Relaxed structures from a DFT study of InMe3 adsorbed on bare TiN(100)

They can include metastable forms and reference structures, such as a clean host or a free molecule. Learned potentials proposed many of the starting structures, and made any amorphous part.

A slab (C3H9InN52Ti52), relaxed in r2SCAN+rVV10 with the first 52 atoms held:
117
Lattice="10.77 0 0 0 10.77 0 0 0 27" pbc="T T F"
N 0 0 5
Ti 2.071 0.414 5
N 4.142 0.828 5
Ti 6.213 1.243 5
N 8.285 1.657 5
Ti 10.356 2.071 5
N 1.657 2.485 5
Ti 3.728 2.9 5
N 5.799 3.314 5
Ti 7.87 3.728 5
N 9.941 4.142 5
Ti 1.243 4.557 5
N 3.314 4.971 5
Ti 5.385 5.385 5
N 7.456 5.799 5
Ti 9.527 6.213 5
N 0.828 6.628 5
Ti 2.9 7.042 5
N 4.971 7.456 5
Ti 7.042 7.87 5
N 9.113 8.285 5
Ti 0.414 8.699 5
N 2.485 9.113 5
Ti 4.557 9.527 5
N 6.628 9.941 5
Ti 8.699 10.356 5
Ti 0 0 7.112
N 2.071 0.414 7.112
Ti 4.142 0.828 7.112
N 6.213 1.243 7.112
Ti 8.285 1.657 7.112
N 10.356 2.071 7.112
Ti 1.657 2.485 7.112
N 3.728 2.9 7.112
Ti 5.799 3.314 7.112
N 7.87 3.728 7.112
Ti 9.941 4.142 7.112
N 1.243 4.557 7.112
Ti 3.314 4.971 7.112
N 5.385 5.385 7.112
Ti 7.456 5.799 7.112
N 9.527 6.213 7.112
Ti 0.828 6.628 7.112
N 2.9 7.042 7.112
Ti 4.971 7.456 7.112
N 7.042 7.87 7.112
Ti 9.113 8.285 7.112
N 0.414 8.699 7.112
Ti 2.485 9.113 7.112
N 4.557 9.527 7.112
Ti 6.628 9.941 7.112
N 8.699 10.356 7.112
Ti 2.072 0.404 9.218
N 4.142 0.828 9.235
Ti 6.214 1.246 9.217
N 8.284 1.656 9.236
Ti 10.354 2.069 9.218
N 1.657 2.487 9.236
Ti 3.732 2.899 9.216
N 5.799 3.315 9.236
Ti 7.866 3.731 9.215
N 9.94 4.144 9.236
Ti 1.242 4.57 9.22
N 3.314 4.973 9.237
Ti 5.384 5.384 9.217
N 7.459 5.802 9.239
Ti 9.537 6.225 9.237
N 0.828 6.627 9.245
Ti 2.885 7.046 9.234
N 4.97 7.456 9.24
Ti 7.052 7.871 9.226
N 9.115 8.285 9.244
N 2.484 9.11 9.242
Ti 4.55 9.527 9.225
N 6.626 9.941 9.237
Ti 8.703 10.348 9.222
N 0.002 10.766 9.236
Ti 0.415 8.685 9.259
Ti 10.767 0.042 11.223
Ti 4.141 0.839 11.226
Ti 8.279 1.655 11.224
Ti 1.66 2.492 11.221
Ti 5.801 3.315 11.228
Ti 9.931 4.126 11.223
Ti 3.325 4.97 11.226
Ti 7.458 5.794 11.229
Ti 4.978 7.452 11.229
Ti 6.615 9.947 11.228
Ti 0.836 6.573 11.283
Ti 9.069 8.291 11.262
Ti 2.526 9.129 11.251
N 2.073 0.425 11.355
N 6.213 1.247 11.378
N 10.354 2.071 11.385
N 3.731 2.9 11.378
N 7.866 3.726 11.377
N 1.248 4.539 11.352
N 5.386 5.382 11.379
N 9.519 6.203 11.377
N 2.911 7.038 11.372
N 7.035 7.87 11.381
N 0.414 8.707 11.429
N 4.56 9.533 11.384
N 8.693 10.367 11.361
H 0.758 5.495 13.47
H 8.378 8.279 13.648
In 0.455 8.441 13.748
H 3.044 9.562 13.75
C 1.057 6.337 14.096
H 1.889 0.04 14.235
H 2.138 6.288 14.239
H 8.867 9.87 14.247
C 9.121 8.811 14.255
C 2.122 9.749 14.315
H 0.57 6.159 15.061
H 8.995 8.423 15.27
H 2.353 9.512 15.356

A slab (C3H9InN52Ti52), relaxed in r2SCAN+rVV10 with the first 52 atoms held:
117
Lattice="10.77 0 0 0 10.77 0 0 0 27" pbc="T T F"
N 0 0 5
Ti 2.071 0.414 5
N 4.142 0.828 5
Ti 6.213 1.243 5
N 8.285 1.657 5
Ti 10.356 2.071 5
N 1.657 2.485 5
Ti 3.728 2.9 5
N 5.799 3.314 5
Ti 7.87 3.728 5
N 9.941 4.142 5
Ti 1.243 4.557 5
N 3.314 4.971 5
Ti 5.385 5.385 5
N 7.456 5.799 5
Ti 9.527 6.213 5
N 0.828 6.628 5
Ti 2.9 7.042 5
N 4.971 7.456 5
Ti 7.042 7.87 5
N 9.113 8.285 5
Ti 0.414 8.699 5
N 2.485 9.113 5
Ti 4.557 9.527 5
N 6.628 9.941 5
Ti 8.699 10.356 5
Ti 0 0 7.112
N 2.071 0.414 7.112
Ti 4.142 0.828 7.112
N 6.213 1.243 7.112
Ti 8.285 1.657 7.112
N 10.356 2.071 7.112
Ti 1.657 2.485 7.112
N 3.728 2.9 7.112
Ti 5.799 3.314 7.112
N 7.87 3.728 7.112
Ti 9.941 4.142 7.112
N 1.243 4.557 7.112
Ti 3.314 4.971 7.112
N 5.385 5.385 7.112
Ti 7.456 5.799 7.112
N 9.527 6.213 7.112
Ti 0.828 6.628 7.112
N 2.9 7.042 7.112
Ti 4.971 7.456 7.112
N 7.042 7.87 7.112
Ti 9.113 8.285 7.112
N 0.414 8.699 7.112
Ti 2.485 9.113 7.112
N 4.557 9.527 7.112
Ti 6.628 9.941 7.112
N 8.699 10.356 7.112
Ti 2.072 0.404 9.22
N 4.142 0.828 9.236
Ti 6.213 1.246 9.217
N 8.284 1.656 9.236
Ti 10.355 2.069 9.219
N 1.657 2.486 9.236
Ti 3.732 2.899 9.216
N 5.799 3.315 9.236
Ti 7.866 3.73 9.215
N 9.941 4.143 9.236
Ti 1.242 4.569 9.22
N 3.314 4.973 9.236
Ti 5.384 5.383 9.216
N 7.458 5.801 9.239
Ti 9.536 6.224 9.234
N 0.828 6.627 9.244
Ti 2.886 7.048 9.233
N 4.97 7.456 9.24
Ti 7.051 7.871 9.225
N 9.115 8.285 9.243
N 2.484 9.111 9.242
Ti 4.548 9.527 9.225
N 6.626 9.941 9.237
Ti 8.703 10.35 9.222
N 0.002 10.767 9.237
Ti 0.416 8.687 9.259
Ti 10.766 0.042 11.224
Ti 4.14 0.839 11.227
Ti 8.279 1.655 11.225
Ti 1.66 2.494 11.223
Ti 5.8 3.315 11.228
Ti 9.935 4.128 11.224
Ti 3.324 4.969 11.224
Ti 7.458 5.794 11.228
Ti 4.979 7.452 11.229
Ti 6.616 9.947 11.228
Ti 0.836 6.572 11.276
Ti 9.069 8.292 11.257
Ti 2.525 9.128 11.255
N 2.072 0.425 11.358
N 6.213 1.248 11.378
N 10.354 2.072 11.385
N 3.731 2.901 11.378
N 7.866 3.727 11.378
N 1.247 4.543 11.359
N 5.386 5.382 11.379
N 9.519 6.204 11.371
N 2.911 7.038 11.37
N 7.036 7.87 11.383
N 0.412 8.705 11.431
N 4.56 9.533 11.382
N 8.693 10.366 11.361
H 8.396 8.333 13.679
In 0.467 8.409 13.748
H 3.096 9.469 13.702
H 0.182 5.524 13.799
H 1.921 5.917 13.837
C 0.923 6.264 14.104
H 1.97 10.724 14.239
C 9.154 8.852 14.28
C 2.188 9.657 14.289
H 8.929 9.918 14.256
H 0.887 6.304 15.199
H 9.021 8.484 15.301
H 2.442 9.394 15.319

A slab (C3H9InN52Ti52), relaxed in r2SCAN+rVV10 with the first 52 atoms held:
117
Lattice="10.77 0 0 0 10.77 0 0 0 27" pbc="T T F"
N 0 0 5
Ti 2.071 0.414 5
N 4.142 0.828 5
Ti 6.213 1.243 5
N 8.285 1.657 5
Ti 10.356 2.071 5
N 1.657 2.485 5
Ti 3.728 2.9 5
N 5.799 3.314 5
Ti 7.87 3.728 5
N 9.941 4.142 5
Ti 1.243 4.557 5
N 3.314 4.971 5
Ti 5.385 5.385 5
N 7.456 5.799 5
Ti 9.527 6.213 5
N 0.828 6.628 5
Ti 2.9 7.042 5
N 4.971 7.456 5
Ti 7.042 7.87 5
N 9.113 8.285 5
Ti 0.414 8.699 5
N 2.485 9.113 5
Ti 4.557 9.527 5
N 6.628 9.941 5
Ti 8.699 10.356 5
Ti 0 0 7.112
N 2.071 0.414 7.112
Ti 4.142 0.828 7.112
N 6.213 1.243 7.112
Ti 8.285 1.657 7.112
N 10.356 2.071 7.112
Ti 1.657 2.485 7.112
N 3.728 2.9 7.112
Ti 5.799 3.314 7.112
N 7.87 3.728 7.112
Ti 9.941 4.142 7.112
N 1.243 4.557 7.112
Ti 3.314 4.971 7.112
N 5.385 5.385 7.112
Ti 7.456 5.799 7.112
N 9.527 6.213 7.112
Ti 0.828 6.628 7.112
N 2.9 7.042 7.112
Ti 4.971 7.456 7.112
N 7.042 7.87 7.112
Ti 9.113 8.285 7.112
N 0.414 8.699 7.112
Ti 2.485 9.113 7.112
N 4.557 9.527 7.112
Ti 6.628 9.941 7.112
N 8.699 10.356 7.112
N 0.001 0 9.235
Ti 2.07 0.415 9.215
N 4.142 0.83 9.24
Ti 6.212 1.252 9.225
N 8.284 1.657 9.236
Ti 10.354 2.067 9.216
N 1.659 2.486 9.236
Ti 3.735 2.914 9.237
N 5.796 3.315 9.244
Ti 7.858 3.726 9.221
N 9.942 4.142 9.236
Ti 1.256 4.558 9.22
N 3.313 4.972 9.245
N 7.453 5.797 9.237
Ti 9.525 6.215 9.218
N 0.83 6.628 9.237
Ti 2.909 7.032 9.234
N 4.972 7.454 9.242
Ti 7.038 7.867 9.218
N 9.113 8.285 9.235
Ti 0.417 8.703 9.216
N 2.488 9.11 9.239
Ti 4.557 9.52 9.224
N 6.627 9.944 9.237
Ti 8.702 10.356 9.217
Ti 5.372 5.38 9.259
Ti 4.137 0.819 11.229
Ti 8.295 1.658 11.227
Ti 1.655 2.471 11.223
Ti 9.947 4.139 11.222
Ti 7.498 5.806 11.223
Ti 0.814 6.635 11.226
Ti 4.979 7.501 11.249
Ti 9.112 8.29 11.224
Ti 2.481 9.111 11.228
Ti 6.633 9.953 11.227
Ti 0.001 10.768 11.227
Ti 5.814 3.274 11.264
Ti 3.259 4.965 11.283
N 2.068 0.412 11.378
N 6.219 1.237 11.378
N 10.356 2.067 11.378
N 3.722 2.888 11.377
N 7.881 3.727 11.361
N 1.225 4.551 11.353
N 5.392 5.391 11.429
N 9.528 6.216 11.385
N 2.891 7.051 11.371
N 7.053 7.877 11.355
N 0.413 8.703 11.378
N 4.558 9.531 11.385
N 8.704 10.356 11.378
H 2.292 4.497 13.47
H 6.055 2.597 13.625
In 5.139 5.306 13.748
H 5.234 8.119 13.789
C 2.962 5.088 14.097
C 6.261 3.483 14.239
H 7.338 3.645 14.246
H 2.516 6.074 14.239
H 6.828 7.498 14.236
C 5.757 7.325 14.336
H 2.976 4.571 15.062
H 5.936 3.214 15.248
H 5.474 7.441 15.385

A slab (C3H9InN52Ti52), relaxed in r2SCAN+rVV10 with the first 52 atoms held:
117
Lattice="10.77 0 0 0 10.77 0 0 0 27" pbc="T T F"
N 0 0 5
Ti 2.071 0.414 5
N 4.142 0.828 5
Ti 6.213 1.243 5
N 8.285 1.657 5
Ti 10.356 2.071 5
N 1.657 2.485 5
Ti 3.728 2.9 5
N 5.799 3.314 5
Ti 7.87 3.728 5
N 9.941 4.142 5
Ti 1.243 4.557 5
N 3.314 4.971 5
Ti 5.385 5.385 5
N 7.456 5.799 5
Ti 9.527 6.213 5
N 0.828 6.628 5
Ti 2.9 7.042 5
N 4.971 7.456 5
Ti 7.042 7.87 5
N 9.113 8.285 5
Ti 0.414 8.699 5
N 2.485 9.113 5
Ti 4.557 9.527 5
N 6.628 9.941 5
Ti 8.699 10.356 5
Ti 0 0 7.112
N 2.071 0.414 7.112
Ti 4.142 0.828 7.112
N 6.213 1.243 7.112
Ti 8.285 1.657 7.112
N 10.356 2.071 7.112
Ti 1.657 2.485 7.112
N 3.728 2.9 7.112
Ti 5.799 3.314 7.112
N 7.87 3.728 7.112
Ti 9.941 4.142 7.112
N 1.243 4.557 7.112
Ti 3.314 4.971 7.112
N 5.385 5.385 7.112
Ti 7.456 5.799 7.112
N 9.527 6.213 7.112
Ti 0.828 6.628 7.112
N 2.9 7.042 7.112
Ti 4.971 7.456 7.112
N 7.042 7.87 7.112
Ti 9.113 8.285 7.112
N 0.414 8.699 7.112
Ti 2.485 9.113 7.112
N 4.557 9.527 7.112
Ti 6.628 9.941 7.112
N 8.699 10.356 7.112
Ti 2.062 0.413 9.226
N 4.14 0.828 9.237
Ti 6.217 1.238 9.219
N 8.286 1.654 9.236
Ti 10.357 2.059 9.221
N 1.656 2.485 9.236
Ti 3.728 2.903 9.217
N 5.799 3.314 9.235
Ti 7.869 3.726 9.218
N 9.942 4.143 9.236
Ti 1.246 4.555 9.215
N 3.314 4.972 9.235
Ti 5.381 5.388 9.216
N 7.456 5.8 9.237
Ti 9.526 6.227 9.22
N 0.828 6.63 9.236
Ti 2.899 7.04 9.215
N 4.973 7.459 9.239
Ti 7.052 7.88 9.234
N 9.112 8.284 9.245
Ti 0.399 8.705 9.237
N 2.484 9.113 9.24
Ti 4.564 9.528 9.224
N 6.63 9.942 9.242
N 10.768 10.767 9.244
Ti 8.703 10.343 9.259
Ti 4.131 0.834 11.227
Ti 8.278 1.699 11.223
Ti 1.655 2.496 11.227
Ti 5.794 3.313 11.224
Ti 9.945 4.148 11.222
Ti 3.316 4.972 11.227
Ti 7.449 5.785 11.226
Ti 0.843 6.625 11.223
Ti 4.973 7.452 11.228
Ti 2.494 9.108 11.229
Ti 0.039 0.014 11.262
Ti 9.119 8.229 11.283
Ti 6.583 9.95 11.251
N 2.076 0.42 11.38
N 6.207 1.254 11.355
N 10.357 2.081 11.36
N 3.728 2.904 11.378
N 7.868 3.728 11.385
N 1.247 4.557 11.378
N 5.381 5.384 11.378
N 9.532 6.196 11.352
N 2.902 7.039 11.378
N 7.033 7.861 11.372
N 0.426 8.693 11.377
N 4.552 9.528 11.385
N 8.694 10.363 11.429
H 9.603 7.263 13.468
H 0.685 0.273 13.646
In 8.761 10.104 13.748
H 5.941 10.151 13.755
C 9.008 7.929 14.097
H 6.533 0.977 14.236
H 10.393 1.556 14.244
H 8.028 7.472 14.244
C 10.564 0.48 14.252
C 6.723 10.678 14.317
H 9.531 7.951 15.059
H 0.059 0.171 15.268
H 6.602 10.372 15.36

A slab (C3H9InN52Ti52), relaxed in rev-vdW-DF2 with the first 52 atoms held:
117
Lattice="10.7851 0 0 0 10.7851 0 0 0 27.0378" pbc="T T F"
N 0 0 5.007
Ti 2.074 0.415 5.007
N 4.148 0.829 5.007
Ti 6.222 1.245 5.007
N 8.297 1.659 5.007
Ti 10.37 2.074 5.007
N 1.659 2.489 5.007
Ti 3.733 2.904 5.007
N 5.807 3.319 5.007
Ti 7.881 3.733 5.007
N 9.955 4.148 5.007
Ti 1.245 4.563 5.007
N 3.319 4.978 5.007
Ti 5.393 5.393 5.007
N 7.466 5.807 5.007
Ti 9.54 6.222 5.007
N 0.829 6.637 5.007
Ti 2.904 7.052 5.007
N 4.978 7.466 5.007
Ti 7.052 7.881 5.007
N 9.126 8.297 5.007
Ti 0.415 8.711 5.007
N 2.489 9.126 5.007
Ti 4.563 9.54 5.007
N 6.637 9.955 5.007
Ti 8.711 10.37 5.007
Ti 0 0 7.122
N 2.074 0.415 7.122
Ti 4.148 0.829 7.122
N 6.222 1.245 7.122
Ti 8.297 1.659 7.122
N 10.37 2.074 7.122
Ti 1.659 2.489 7.122
N 3.733 2.904 7.122
Ti 5.807 3.319 7.122
N 7.881 3.733 7.122
Ti 9.955 4.148 7.122
N 1.245 4.563 7.122
Ti 3.319 4.978 7.122
N 5.393 5.393 7.122
Ti 7.466 5.807 7.122
N 9.54 6.222 7.122
Ti 0.829 6.637 7.122
N 2.904 7.052 7.122
Ti 4.978 7.466 7.122
N 7.052 7.881 7.122
Ti 9.126 8.297 7.122
N 0.415 8.711 7.122
Ti 2.489 9.126 7.122
N 4.563 9.54 7.122
Ti 6.637 9.955 7.122
N 8.711 10.37 7.122
N 10.784 0 9.25
Ti 2.076 0.418 9.225
Ti 6.223 1.234 9.234
Ti 10.373 2.074 9.226
N 1.66 2.489 9.249
Ti 3.732 2.905 9.226
Ti 7.881 3.737 9.232
N 9.956 4.148 9.249
Ti 1.244 4.56 9.225
N 3.32 4.978 9.25
Ti 5.394 5.406 9.24
Ti 9.534 6.222 9.226
N 0.831 6.637 9.249
Ti 2.916 7.053 9.231
N 9.123 8.295 9.25
Ti 0.412 8.712 9.227
N 2.49 9.127 9.25
Ti 4.575 9.532 9.247
Ti 8.703 10.367 9.234
N 4.15 0.827 9.252
N 8.296 1.661 9.25
N 5.807 3.319 9.253
N 7.464 5.809 9.253
N 4.977 7.468 9.257
Ti 7.039 7.884 9.265
N 6.637 9.954 9.256
Ti 10.783 0.005 11.24
Ti 4.141 0.829 11.243
Ti 8.302 1.671 11.242
Ti 1.659 2.488 11.243
Ti 5.804 3.313 11.243
Ti 9.964 4.15 11.241
Ti 3.317 4.967 11.241
Ti 0.835 6.634 11.237
Ti 9.164 8.298 11.238
Ti 2.476 9.135 11.239
Ti 7.481 5.772 11.253
Ti 4.932 7.458 11.292
Ti 6.641 9.995 11.278
N 2.072 0.418 11.392
N 6.221 1.252 11.39
N 10.374 2.075 11.392
N 3.731 2.903 11.394
N 7.887 3.733 11.4
N 1.245 4.56 11.392
N 5.39 5.382 11.386
N 9.549 6.22 11.371
N 2.889 7.047 11.371
N 7.062 7.879 11.445
N 0.415 8.712 11.399
N 4.553 9.548 11.393
N 8.721 10.376 11.379
H 3.873 7.456 13.505
H 6.525 0.002 13.614
In 6.797 7.912 13.811
H 8.106 5.425 13.956
C 4.72 7.19 14.155
H 4.73 6.099 14.285
H 9.3 6.709 14.286
C 7.06 10.063 14.253
H 8.12 10.344 14.283
C 8.261 6.397 14.452
H 4.5 7.664 15.126
H 6.625 10.183 15.258
H 8.1 6.241 15.53

A slab (C3H9InN52Ti52), relaxed in vdW-DF2 with the first 52 atoms held:
117
Lattice="11.0371 0 0 0 11.0371 0 0 0 27.6696" pbc="T T F"
N 0 0 5.124
Ti 2.122 0.424 5.124
N 4.245 0.849 5.124
Ti 6.367 1.274 5.124
N 8.491 1.698 5.124
Ti 10.613 2.122 5.124
N 1.698 2.547 5.124
Ti 3.821 2.972 5.124
N 5.943 3.396 5.124
Ti 8.065 3.821 5.124
N 10.188 4.245 5.124
Ti 1.274 4.67 5.124
N 3.396 5.094 5.124
Ti 5.519 5.519 5.124
N 7.641 5.943 5.124
Ti 9.763 6.367 5.124
N 0.849 6.792 5.124
Ti 2.972 7.217 5.124
N 5.094 7.641 5.124
Ti 7.217 8.065 5.124
N 9.339 8.491 5.124
Ti 0.424 8.915 5.124
N 2.547 9.339 5.124
Ti 4.67 9.763 5.124
N 6.792 10.188 5.124
Ti 8.915 10.613 5.124
Ti 0 0 7.288
N 2.122 0.424 7.288
Ti 4.245 0.849 7.288
N 6.367 1.274 7.288
Ti 8.491 1.698 7.288
N 10.613 2.122 7.288
Ti 1.698 2.547 7.288
N 3.821 2.972 7.288
Ti 5.943 3.396 7.288
N 8.065 3.821 7.288
Ti 10.188 4.245 7.288
N 1.274 4.67 7.288
Ti 3.396 5.094 7.288
N 5.519 5.519 7.288
Ti 7.641 5.943 7.288
N 9.763 6.367 7.288
Ti 0.849 6.792 7.288
N 2.972 7.217 7.288
Ti 5.094 7.641 7.288
N 7.217 8.065 7.288
Ti 9.339 8.491 7.288
N 0.424 8.915 7.288
Ti 2.547 9.339 7.288
N 4.67 9.763 7.288
Ti 6.792 10.188 7.288
N 8.915 10.613 7.288
Ti 2.124 0.428 9.442
Ti 10.615 2.123 9.444
Ti 3.819 2.972 9.444
Ti 1.273 4.667 9.443
Ti 9.757 6.367 9.447
Ti 2.982 7.218 9.449
Ti 0.421 8.915 9.446
N 11.036 0 9.478
N 4.246 0.847 9.479
Ti 6.369 1.264 9.451
N 8.49 1.7 9.478
N 1.699 2.547 9.477
N 5.943 3.396 9.481
Ti 8.065 3.825 9.45
N 10.189 4.245 9.476
N 3.397 5.094 9.477
Ti 5.521 5.53 9.459
N 7.639 5.944 9.479
N 0.85 6.792 9.477
N 5.094 7.642 9.479
Ti 7.206 8.066 9.486
N 9.336 8.489 9.478
N 2.547 9.34 9.477
Ti 4.68 9.755 9.462
N 6.793 10.187 9.479
Ti 8.908 10.609 9.452
Ti 11.033 0.007 11.511
Ti 4.237 0.846 11.513
Ti 8.496 1.713 11.513
Ti 1.698 2.545 11.514
Ti 5.937 3.387 11.514
Ti 10.2 4.248 11.511
Ti 3.395 5.082 11.511
Ti 7.653 5.908 11.522
Ti 0.859 6.788 11.509
Ti 5.051 7.636 11.542
Ti 9.373 8.49 11.511
Ti 2.531 9.348 11.509
Ti 6.799 10.226 11.532
N 2.121 0.427 11.648
N 10.616 2.124 11.648
N 3.818 2.97 11.649
N 1.274 4.667 11.648
N 5.514 5.508 11.64
N 9.772 6.365 11.628
N 2.965 7.214 11.634
N 4.66 9.77 11.644
N 8.922 10.618 11.634
N 6.368 1.276 11.65
N 8.069 3.822 11.654
N 7.221 8.064 11.741
N 0.422 8.915 11.654
H 4.029 7.892 14.08
H 6.769 10.903 14.171
H 8.215 5.472 14.335
In 6.962 8.034 14.309
H 4.701 6.309 14.545
H 9.46 6.702 14.648
C 4.811 7.388 14.649
H 8.422 10.453 14.65
C 7.367 10.206 14.766
C 8.43 6.412 14.852
H 4.663 7.657 15.7
H 7.075 10.345 15.81
H 8.309 6.236 15.924
